Relaxed point defects in Cs5As3O10 (P41212)

Each is one defect in a periodic cell, named by the atoms that it adds and removes. Nearby atoms may have rearranged, and its site needn't be the most stable one. Unless it was free, the lattice is the bulk crystal's, which may come from another functional.

One O vacancy (As24Cs40O79), relaxed in r2SCAN+rVV10:
143
Lattice="8.4327 8.4327 0 -8.4327 8.4327 0 0 0 20.7041" pbc="T T T"
Cs -6.716 10.141 0.021
Cs 1.718 10.147 0.014
As -1.309 15.554 -0.001
O 1.809 4.65 0.119
O 1.815 13.09 0.136
O -1.323 3.098 0.217
O -1.324 11.524 0.221
O -1.394 8.845 0.341
O 7.052 8.851 0.346
As 1.847 6.276 0.495
As 1.85 14.719 0.498
O -1.718 6.381 1.407
O -1.707 14.821 1.417
Cs -3.862 4.223 1.861
Cs -3.848 12.661 1.852
O 1.698 6.593 2.129
O 1.696 15.048 2.129
Cs -4.106 8.348 2.411
Cs 4.324 8.346 2.415
Cs -0.115 4.135 2.773
Cs -0.106 12.574 2.777
O -5.908 10.82 3.027
O 2.505 10.811 3.044
Cs -0.362 8.442 3.322
Cs 8.065 8.448 3.352
O -2.497 10.604 3.76
O 5.913 10.606 3.76
As -6.061 10.504 4.663
As 2.361 10.499 4.681
O -2.827 4.637 4.827
O -2.818 13.067 4.831
O -2.902 7.318 4.95
O 5.538 7.31 4.955
O -6.021 8.878 5.034
O 2.409 8.874 5.055
Cs -5.936 5.943 5.207
Cs 2.5 5.933 5.187
As -2.901 11.339 5.177
As 5.518 11.342 5.179
O -0.449 6.038 5.305
O -0.439 14.461 5.309
O 1.123 2.9 5.38
O 1.112 11.319 5.408
O -4.63 11.26 5.518
O 3.79 11.267 5.527
As -2.076 6.073 5.678
As -2.064 14.501 5.684
O -2.18 2.505 6.595
O -2.169 10.937 6.596
Cs -0.016 8.791 7.027
Cs 0.029 0.368 7.077
O -2.394 5.925 7.312
O -2.38 14.354 7.319
Cs -4.172 8.554 7.611
Cs 4.307 8.551 7.603
Cs 0.075 4.095 7.929
Cs 0.097 12.555 7.972
O 1.832 6.705 8.238
O -6.602 6.724 8.256
Cs -4.226 12.291 8.484
Cs 4.187 12.305 8.51
O 2.018 10.113 8.945
O -6.412 10.183 8.916
O -0.43 1.424 9.947
As -6.299 6.647 9.905
As 2.162 6.559 9.869
O -0.446 9.785 10.026
O -4.658 6.606 10.248
O 3.787 6.629 10.242
O -3.132 9.792 10.16
O 5.302 9.792 10.16
Cs -1.73 6.697 10.301
Cs -1.672 15.19 10.321
As 1.365 1.492 10.429
As 1.287 9.708 10.362
O -1.816 3.791 10.499
O -1.786 12.21 10.499
O 1.379 5.286 10.603
O 1.292 13.842 10.645
O 1.373 7.978 10.716
O -6.973 8.103 10.723
As -1.816 2.145 10.82
As -1.856 10.585 10.873
O 1.689 10.451 11.775
Cs 3.93 4.257 12.202
Cs 3.851 12.623 12.181
O -1.611 1.82 12.459
O -1.716 10.271 12.51
Cs -4.285 8.446 12.738
Cs 4.131 8.545 12.746
Cs 0.072 4.321 13.11
Cs 0.122 12.716 13.122
O -2.508 6.031 13.401
O 5.933 6.053 13.384
Cs -8.097 8.325 13.636
Cs 0.362 8.421 13.687
O -5.904 6.254 14.121
O 2.519 6.281 14.087
As -2.36 6.349 15.036
As 6.062 6.354 15.024
O 2.784 3.808 15.112
O -5.543 9.568 15.192
O 2.83 12.218 15.182
O 2.891 9.54 15.31
O -2.409 7.975 15.408
O 6.013 7.978 15.404
As 2.9 5.526 15.499
Cs -2.494 10.919 15.534
Cs 5.929 10.915 15.513
As 2.92 13.943 15.535
O 0.432 2.374 15.593
O -1.1 5.532 15.749
O 0.444 10.831 15.67
O -1.121 13.968 15.752
O -3.783 5.583 15.889
O 4.63 5.571 15.85
As 2.061 2.355 15.959
As 2.071 10.789 16.038
O 2.17 5.918 16.92
O 2.181 14.351 16.948
Cs 0.017 8.068 17.387
Cs 0.009 16.502 17.375
O 2.394 2.493 17.59
O 2.392 10.942 17.672
Cs -4.304 8.323 17.927
Cs 4.135 8.319 17.943
Cs -0.071 4.308 18.288
Cs -0.076 12.755 18.304
O -1.832 10.132 18.56
O 6.605 10.129 18.563
Cs 4.22 4.568 18.843
Cs -4.2 4.571 18.866
O -2.047 6.72 19.276
O 6.381 6.721 19.289
As -2.149 10.279 20.196
As 6.288 10.279 20.199
O 0.414 7.032 20.347
O 0.416 15.463 20.341
O -5.338 7.109 20.468
O 3.093 7.1 20.47
O -3.777 10.243 20.562
O 4.662 10.235 20.573
As -1.314 7.117 20.696
